Relaxed surfaces of Sc3InB (Pm-3m)

Miller indices refer to the conventional cell with roughly a = 4.7 Å. A slab's termination, or an adsorbate's site, needn't be the most stable one. Unless it was free, the lattice is the bulk crystal's, which may come from another functional.

A (100) slab (3 B, 3 In and 9 Sc atoms), relaxed in r2SCAN with the first 5 atoms held:
15
Lattice="4.6815 0 0 0 4.6815 0 0 0 26.6037" pbc="T T F"
In 0 0 12.131
Sc 2.341 2.341 12.131
Sc 2.341 0 14.472
Sc 0 2.341 14.472
B 2.341 2.341 14.472
Sc 2.341 2.341 7.543
In 0 0 7.767
B 2.341 2.341 9.748
Sc 2.341 0 9.826
Sc 0 2.341 9.826
In 0 0 16.844
Sc 2.341 2.341 16.805
Sc 2.341 0 18.99
Sc 0 2.341 18.99
B 2.341 2.341 19.138

A (110) slab (5 B, 5 In and 15 Sc atoms), relaxed in r2SCAN:
25
Lattice="4.6815 0 0 0 6.6206 0 0 0 31.4515" pbc="T T F"
Sc 2.341 4.535 7.894
B 2.341 6.485 9.016
Sc 0 0.032 9.085
In 0 3.47 9.344
Sc 2.341 1.783 10.599
Sc 2.341 5.147 10.903
In 0 0.06 12.402
Sc 0 3.333 12.448
B 2.341 3.325 12.422
Sc 2.341 1.633 14.026
Sc 2.341 4.949 14.104
Sc 0 0.018 15.726
B 2.341 0.008 15.726
In 0 3.299 15.726
Sc 2.341 4.949 17.347
Sc 2.341 1.633 17.426
In 0 0.06 19.049
Sc 0 3.333 19.004
B 2.341 3.325 19.029
Sc 2.341 5.147 20.548
Sc 2.341 1.783 20.853
In 0 3.47 22.108
Sc 0 0.032 22.366
B 2.341 6.485 22.435
Sc 2.341 4.535 23.557

A (210) slab (6 B, 6 In and 18 Sc atoms), relaxed in r2SCAN with the first 10 atoms held:
30
Lattice="4.6815 0 0 0 10.4681 0 0 0 26.4149" pbc="T T F"
Sc 2.341 3.14 11.637
In 0 8.374 11.637
Sc 0 1.047 12.684
B 2.341 1.047 12.684
Sc 2.341 6.281 12.684
In 0 4.187 13.731
Sc 2.341 9.421 13.731
Sc 2.341 2.094 14.778
Sc 0 7.328 14.778
B 2.341 7.328 14.778
Sc 2.341 1.116 7.705
In 0 6.261 7.908
B 2.341 9.562 8.453
Sc 2.341 4.213 8.57
Sc 0 9.463 8.61
In 0 2.133 9.465
Sc 2.341 7.377 9.535
B 2.341 5.25 10.528
Sc 2.341 10.437 10.615
Sc 0 5.189 10.731
Sc 2.341 5.191 15.681
In 0 10.445 15.859
Sc 0 3.242 16.8
Sc 2.341 8.211 16.951
B 2.341 3.168 17.081
In 0 6.224 17.678
Sc 2.341 0.924 17.75
Sc 2.341 4.733 18.701
Sc 0 9.158 18.93
B 2.341 9.482 18.912

A (310) slab (7 B, 7 In and 21 Sc atoms), relaxed in r2SCAN with the first 15 atoms held:
35
Lattice="4.6815 0 0 0 14.8041 0 0 0 24.5227" pbc="T T F"
Sc 2.341 6.662 10.411
Sc 2.341 14.064 10.411
Sc 0 4.441 11.151
B 2.341 4.441 11.151
In 0 11.843 11.151
Sc 2.341 2.221 11.891
Sc 2.341 9.623 11.891
Sc 0 0 12.631
B 2.341 0 12.631
In 0 7.402 12.631
Sc 2.341 5.181 13.372
Sc 2.341 12.583 13.372
In 0 2.961 14.112
Sc 0 10.363 14.112
B 2.341 10.363 14.112
Sc 2.341 7.716 7.608
Sc 2.341 0.758 7.715
B 2.341 13.394 8.148
Sc 0 13.433 8.353
In 0 6.01 8.453
Sc 2.341 3.856 8.988
Sc 2.341 11.192 9.097
B 2.341 8.924 9.472
In 0 1.54 9.587
Sc 0 8.841 9.755
Sc 2.341 0.544 14.937
Sc 2.341 8.12 14.885
In 0 13.239 15.366
Sc 0 5.949 15.483
B 2.341 5.846 15.59
Sc 2.341 3.588 16.16
Sc 2.341 11.291 16.203
In 0 9.094 16.732
Sc 0 1.269 16.985
B 2.341 1.546 17.032
